Relaxed structures from a DFT study of a free-standing 1.69 nm thick (111) film of PtAl (P213); 24 atomic layers, unlike faces with the top one Pt-terminated and cut 0.87 Å above the next Al layer

They can include metastable forms, forms that only their symmetry keeps from distorting, and reference structures, such as a clean host or a free molecule. Many lattices were held, and may come from another functional.

A film (24 Al and 24 Pt atoms), relaxed in PBEsol:
48
Lattice="6.8977 0 0 3.4488 5.9736 0 0 0 31.7" pbc="T T F"
Al 6.898 3.982 7.739
Pt 2.816 0.396 8.493
Pt 5.147 2.241 8.493
Pt 2.383 3.337 8.493
Al 7.529 1.604 9.154
Al 4.522 4.625 9.154
Al 8.642 5.718 9.154
Pt 6.898 3.982 10.255
Al 3.449 1.991 10.372
Pt 1.7 0.235 11.196
Pt 5.844 1.355 11.196
Pt 2.802 4.384 11.196
Al 7.983 2.592 12.093
Al 5.151 3.737 12.093
Al 7.559 5.618 12.093
Pt 3.449 1.991 12.953
Al 0 0 13.146
Pt 6.244 2.366 14.005
Pt 8.625 4.224 14.005
Pt 5.825 5.357 14.005
Al 4.523 0.616 14.899
Al 1.721 1.749 14.899
Al 4.103 3.609 14.899
Pt 0 0 15.758
Al 6.898 3.982 15.941
Pt 2.794 0.382 16.824
Pt 5.17 2.229 16.824
Pt 2.382 3.363 16.824
Al 7.546 1.619 17.7
Al 4.527 4.603 17.7
Al 8.62 5.726 17.7
Pt 6.898 3.982 18.558
Al 3.449 1.991 18.77
Pt 1.727 0.247 19.628
Pt 5.82 1.372 19.628
Pt 2.799 4.354 19.628
Al 7.959 2.623 20.513
Al 5.19 3.743 20.513
Al 7.544 5.581 20.513
Pt 3.449 1.991 21.376
Al 0 0 21.496
Pt 6.175 2.435 22.459
Pt 8.6 4.13 22.459
Pt 5.919 5.382 22.459
Al 4.583 0.554 23.288
Al 1.638 1.728 23.288
Al 4.126 3.691 23.288
Pt 0 0 23.869

A film (24 Al and 24 Pt atoms), relaxed in r2SCAN:
48
Lattice="6.8977 0 0 3.4488 5.9736 0 0 0 31.7" pbc="T T F"
Al 6.898 3.982 7.74
Pt 2.808 0.39 8.452
Pt 5.156 2.237 8.452
Pt 2.383 3.347 8.452
Al 7.532 1.613 9.139
Al 4.529 4.617 9.139
Al 8.632 5.717 9.139
Al 3.449 1.991 10.338
Pt 6.898 3.982 10.263
Pt 1.7 0.251 11.177
Pt 5.831 1.347 11.177
Pt 2.816 4.376 11.177
Al 7.983 2.589 12.087
Al 5.149 3.739 12.087
Al 7.561 5.619 12.087
Pt 3.449 1.991 12.946
Al 0 0 13.137
Pt 6.25 2.362 13.998
Pt 8.625 4.232 13.998
Pt 5.818 5.353 13.998
Al 4.522 0.617 14.897
Al 1.722 1.749 14.897
Al 4.102 3.608 14.897
Pt 0 0 15.766
Al 6.898 3.982 15.943
Pt 2.801 0.379 16.825
Pt 5.169 2.236 16.825
Pt 2.377 3.359 16.825
Al 7.545 1.618 17.706
Al 4.526 4.603 17.706
Al 8.621 5.725 17.706
Pt 6.898 3.982 18.574
Al 3.449 1.991 18.782
Pt 1.724 0.255 19.639
Pt 5.815 1.365 19.639
Pt 2.808 4.353 19.639
Al 7.957 2.626 20.527
Al 5.193 3.743 20.527
Al 7.543 5.578 20.527
Pt 3.449 1.991 21.4
Al 0 0 21.523
Pt 6.172 2.431 22.479
Pt 8.604 4.13 22.479
Pt 5.917 5.386 22.479
Al 4.59 0.549 23.296
Al 1.629 1.725 23.296
Al 4.128 3.7 23.296
Pt 0 0 23.905
